Relaxed surfaces of NaIn3 (Pm-3m)

Miller indices refer to the conventional cell with roughly a = 4.8 Å. A slab's termination, or an adsorbate's site, needn't be the most stable one. Unless it was free, the lattice is the bulk crystal's, which may come from another functional.

A (111) slab (18 In and 6 Na atoms), relaxed in r2SCAN:
24
Lattice="6.5698 0 0 3.2849 5.6896 0 0 0 28.2306" pbc="T T F"
Na 0 0 6.881
In 3.285 0.006 7.444
In 1.648 2.842 7.444
In 4.922 2.842 7.444
In 1.615 0.932 10.014
In 4.955 0.932 10.014
In 3.285 3.825 10.014
Na 6.57 3.793 10.168
Na 3.285 1.897 12.7
In 6.57 1.873 12.794
In 4.907 4.753 12.794
In 8.233 4.753 12.794
In 3.285 0.024 15.436
In 1.663 2.833 15.436
In 4.907 2.833 15.436
Na 0 0 15.53
Na 6.57 3.793 18.062
In 1.67 0.964 18.217
In 4.9 0.964 18.217
In 3.285 3.761 18.217
In 6.57 1.89 20.786
In 4.922 4.744 20.786
In 8.218 4.744 20.786
Na 3.285 1.897 21.35

A (211) slab (42 In and 14 Na atoms), relaxed in r2SCAN:
56
Lattice="6.5698 0 0 0 16.0927 0 0 0 28.0958" pbc="T T F"
Na 0 2.97 7.565
In 1.591 0.125 7.725
In 4.979 0.125 7.725
Na 0 10.715 8.147
In 3.285 2.718 8.421
In 3.285 11.23 8.496
In 1.623 5.26 9.221
In 4.947 5.26 9.221
In 1.543 13.575 9.226
In 5.026 13.575 9.226
Na 3.285 8.106 9.575
In 0 7.969 10.176
In 0 0.048 10.528
Na 3.285 16.068 10.497
In 1.628 2.686 11.15
In 4.942 2.686 11.15
In 1.615 10.622 11.136
In 4.954 10.622 11.136
In 3.285 5.351 11.93
In 3.285 13.21 11.924
Na 0 5.328 12.092
Na 0 13.347 12.218
In 1.675 8.027 12.945
In 4.895 8.027 12.945
In 1.648 16.027 13.255
In 4.921 16.027 13.255
In 0 2.682 14.048
Na 3.285 2.682 14.048
In 0 10.728 14.048
Na 3.285 10.728 14.048
In 1.648 5.43 14.841
In 4.921 5.43 14.841
In 1.675 13.43 15.151
In 4.895 13.43 15.151
Na 0 8.11 15.877
Na 0 0.036 16.004
In 3.285 0.013 16.166
In 3.285 8.247 16.172
In 1.628 2.679 16.946
In 4.942 2.679 16.946
In 1.615 10.835 16.96
In 4.954 10.835 16.96
In 0 5.316 17.568
Na 3.285 5.389 17.599
In 0 13.487 17.92
Na 3.285 13.351 18.521
In 1.623 0.104 18.874
In 4.947 0.104 18.874
In 1.543 7.882 18.869
In 5.026 7.882 18.869
In 3.285 10.227 19.6
In 3.285 2.646 19.675
Na 0 10.742 19.948
In 1.591 5.24 20.37
In 4.979 5.24 20.37
Na 0 2.394 20.531

A (221) slab (42 In and 14 Na atoms), relaxed in r2SCAN:
56
Lattice="6.5698 0 0 0 19.7094 0 0 0 25.6596" pbc="T T F"
In 1.606 1.472 7.603
In 4.964 1.472 7.603
Na 3.285 18.361 7.655
Na 0 8.859 7.926
In 0 18.53 8.317
In 3.285 8.68 8.406
In 1.645 15.863 8.996
In 4.925 15.863 8.996
In 1.604 6.16 9.144
In 4.965 6.16 9.144
Na 0 13.041 9.298
In 0 3.434 9.499
Na 3.285 3.354 9.622
In 3.285 13.112 9.749
In 1.693 0.458 10.539
In 4.877 0.458 10.539
In 1.63 10.433 10.451
In 4.94 10.433 10.451
In 3.285 17.452 11.202
In 0 7.849 11.307
Na 0 17.478 11.404
Na 3.285 7.717 11.492
In 1.618 14.693 11.982
In 4.951 14.693 11.982
In 1.656 4.877 12.05
In 4.913 4.877 12.05
Na 0 2.19 12.83
In 3.285 2.19 12.83
In 0 12.045 12.83
Na 3.285 12.045 12.83
In 1.656 19.212 13.609
In 4.913 19.212 13.609
In 1.618 9.397 13.677
In 4.951 9.397 13.677
Na 3.285 16.373 14.167
Na 0 6.611 14.256
In 0 16.24 14.352
In 3.285 6.638 14.458
In 1.693 3.921 15.12
In 4.877 3.921 15.12
In 1.63 13.656 15.209
In 4.94 13.656 15.209
In 3.285 10.977 15.911
Na 3.285 1.025 16.038
In 0 0.945 16.16
Na 0 11.049 16.362
In 1.604 17.93 16.516
In 4.965 17.93 16.516
In 1.645 8.226 16.664
In 4.925 8.226 16.664
In 0 5.559 17.342
In 3.285 15.409 17.254
Na 0 15.23 17.734
Na 3.285 5.728 18.005
In 1.606 2.908 18.057
In 4.964 2.908 18.057

A (100) slab (9 In and 3 Na atoms), relaxed in r2SCAN with the first 4 atoms held:
12
Lattice="4.6456 0 0 0 4.6456 0 0 0 26.4339" pbc="T T F"
In 2.323 0 12.056
In 0 2.323 12.056
Na 0 0 14.378
In 2.323 2.323 14.378
In 2.323 0 7.402
In 0 2.323 7.402
Na 0 0 9.741
In 2.323 2.323 9.792
In 2.323 0 16.733
In 0 2.323 16.733
In 2.323 2.323 18.816
Na 0 0 19.344
